Relaxed structures from a DFT study of HfI2 adsorbed on Si-terminated HfSi(210) (axes b < c < a)

They can include metastable forms and reference structures, such as a clean host or a free molecule. Learned potentials proposed many of the starting structures, and made any amorphous part.

A slab (Hf25I2Si24), relaxed in rev-vdW-DF2 with the first 20 atoms held:
51
Lattice="11.48 0 0 -4.7718 9.3161 0 0 0 22.5" pbc="T T F"
Si 0.788 1.233 6
Si 4.815 4.577 6
Si -1.598 5.891 6
Si 2.429 9.235 6
Hf 9.566 1.217 6.156
Hf 3.223 2.393 6.156
Hf 7.18 5.875 6.156
Hf 0.837 7.051 6.156
Hf 6.514 2.595 6.669
Hf 0.172 3.771 6.669
Hf 4.129 7.253 6.669
Hf -2.214 8.428 6.669
Si 4.923 0.411 6.825
Si 8.95 3.754 6.825
Si 2.537 5.069 6.825
Si 6.564 8.412 6.825
Si 2.329 3.303 8.543
Si 7.395 4.618 8.543
Si -0.057 7.961 8.543
Si 5.009 9.276 8.543
Hf 4.692 4.588 8.75
Hf 2.303 9.302 8.724
Hf 0.732 1.104 8.758
Hf -1.65 5.768 8.757
Hf 4.029 1.341 9.229
Hf 9.17 2.487 9.248
Hf 1.638 5.98 9.233
Hf 6.806 7.142 9.254
Si 4.085 7.153 9.335
Si -2.311 8.42 9.343
Si 6.449 2.529 9.407
Si 0.068 3.756 9.35
Si 2.512 7.978 11.027
Hf 2.23 3.333 11.188
Hf 7.369 4.538 11.2
Hf -0.157 8.005 11.194
Hf 4.923 9.156 11.244
Si -0.168 2.062 11.346
Si -2.523 6.735 11.339
Si 4.95 3.317 11.376
Hf 1.583 0.078 11.623
Hf -0.809 4.724 11.628
Hf 6.754 1.183 11.738
Hf 4.353 5.917 11.686
Si 3.947 1.209 12.019
Si 9.04 2.568 12.046
Si 6.683 7.213 12.048
Si 1.585 5.877 12.13
Hf 2.89 7.848 13.551
I 6.577 0.807 14.759
I 4.415 5.871 14.787

A slab (Hf25I2Si24), relaxed in rev-vdW-DF2 with the first 20 atoms held:
51
Lattice="11.48 0 0 -4.7718 9.3161 0 0 0 22.5" pbc="T T F"
Si 0.788 1.233 6
Si 4.815 4.577 6
Si -1.598 5.891 6
Si 2.429 9.235 6
Hf 9.566 1.217 6.156
Hf 3.223 2.393 6.156
Hf 7.18 5.875 6.156
Hf 0.837 7.051 6.156
Hf 6.514 2.595 6.669
Hf 0.172 3.771 6.669
Hf 4.129 7.253 6.669
Hf -2.214 8.428 6.669
Si 4.923 0.411 6.825
Si 8.95 3.754 6.825
Si 2.537 5.069 6.825
Si 6.564 8.412 6.825
Si 2.329 3.303 8.543
Si 7.395 4.618 8.543
Si -0.057 7.961 8.543
Si 5.009 9.276 8.543
Hf 4.684 4.628 8.73
Hf 2.303 9.251 8.749
Hf 0.739 1.107 8.755
Hf -1.651 5.766 8.759
Hf 4.032 1.325 9.22
Hf 9.191 2.49 9.233
Hf 1.642 6.01 9.223
Si 0.083 3.769 9.35
Hf 6.788 7.141 9.25
Si -2.317 8.414 9.346
Si 6.473 2.494 9.36
Si 4.072 7.183 9.391
Si 4.914 3.304 11.066
Hf 7.326 4.531 11.204
Hf -0.162 7.975 11.172
Hf 4.975 9.199 11.196
Si -0.159 2.081 11.315
Hf 2.227 3.353 11.261
Si -2.566 6.724 11.346
Si 2.558 8.019 11.371
Hf 1.537 0.049 11.617
Hf -0.804 4.751 11.626
Hf 4.34 5.851 11.673
Hf 6.711 1.298 11.754
Si 3.949 1.142 12.034
Si 9.062 2.562 12.017
Si 1.577 5.909 12.017
Si 6.618 7.209 12.07
Hf 4.493 3.171 13.612
I 1.984 3.3 14.719
I 6.69 1.863 14.751

A slab (Hf25I2Si24), relaxed in rev-vdW-DF2 with the first 20 atoms held:
51
Lattice="11.48 0 0 -4.7718 9.3161 0 0 0 22.5" pbc="T T F"
Si 0.788 1.233 6
Si 4.815 4.577 6
Si -1.598 5.891 6
Si 2.429 9.235 6
Hf 9.566 1.217 6.156
Hf 3.223 2.393 6.156
Hf 7.18 5.875 6.156
Hf 0.837 7.051 6.156
Hf 6.514 2.595 6.669
Hf 0.172 3.771 6.669
Hf 4.129 7.253 6.669
Hf -2.214 8.428 6.669
Si 4.923 0.411 6.825
Si 8.95 3.754 6.825
Si 2.537 5.069 6.825
Si 6.564 8.412 6.825
Si 2.329 3.303 8.543
Si 7.395 4.618 8.543
Si -0.057 7.961 8.543
Si 5.009 9.276 8.543
Hf 4.684 4.628 8.729
Hf 2.303 9.251 8.749
Hf 0.739 1.107 8.755
Hf -1.651 5.766 8.758
Hf 4.031 1.325 9.22
Hf 9.192 2.49 9.232
Hf 1.641 6.009 9.223
Hf 6.788 7.141 9.25
Si -2.317 8.414 9.346
Si 6.474 2.494 9.359
Si 0.083 3.769 9.35
Si 4.072 7.183 9.391
Si 4.913 3.304 11.062
Hf 7.324 4.531 11.205
Hf -0.163 7.976 11.172
Hf 4.974 9.199 11.196
Si -0.159 2.08 11.313
Hf 2.225 3.352 11.263
Si -2.567 6.723 11.346
Si 2.557 8.02 11.371
Hf 1.537 0.048 11.617
Hf -0.805 4.751 11.626
Hf 4.339 5.849 11.673
Hf 6.71 1.298 11.752
Si 3.949 1.143 12.034
Si 9.062 2.562 12.015
Si 1.575 5.911 12.016
Si 6.616 7.208 12.07
Hf 4.501 3.176 13.609
I 6.693 1.856 14.746
I 1.989 3.31 14.712

A slab (Hf25I2Si24), relaxed in rev-vdW-DF2 with the first 20 atoms held:
51
Lattice="11.48 0 0 -4.7718 9.3161 0 0 0 22.5" pbc="T T F"
Si 0.788 1.233 6
Si 4.815 4.577 6
Si -1.598 5.891 6
Si 2.429 9.235 6
Hf 9.566 1.217 6.156
Hf 3.223 2.393 6.156
Hf 7.18 5.875 6.156
Hf 0.837 7.051 6.156
Hf 6.514 2.595 6.669
Hf 0.172 3.771 6.669
Hf 4.129 7.253 6.669
Hf -2.214 8.428 6.669
Si 4.923 0.411 6.825
Si 8.95 3.754 6.825
Si 2.537 5.069 6.825
Si 6.564 8.412 6.825
Si 2.329 3.303 8.543
Si 7.395 4.618 8.543
Si -0.057 7.961 8.543
Si 5.009 9.276 8.543
Hf 0.743 1.1 8.751
Hf 4.686 4.612 8.762
Hf -1.655 5.774 8.77
Hf 2.309 9.259 8.761
Hf 9.177 2.484 9.24
Hf 1.644 6.005 9.246
Hf 4.044 1.339 9.256
Si 6.465 2.517 9.346
Si 0.059 3.766 9.333
Hf 6.799 7.151 9.254
Si 4.076 7.173 9.405
Si -2.301 8.429 9.405
Hf 2.222 3.327 11.091
Hf 7.375 4.526 11.186
Hf -0.114 7.951 11.19
Hf 4.994 9.188 11.191
Si -0.162 2.071 11.266
Si 4.953 3.296 11.287
Si -2.527 6.742 11.364
Si 2.589 7.958 11.379
Hf 6.788 1.243 11.616
Hf -0.778 4.74 11.639
Hf 1.599 0.134 11.778
Hf 4.384 5.856 11.765
Si 4.098 1.138 12.109
Si 9.065 2.547 12.073
Si 1.618 5.807 12.073
Si 6.677 7.218 12.062
Hf 3.05 3.005 13.725
I 1.315 1.029 14.731
I 4.504 5.209 14.745
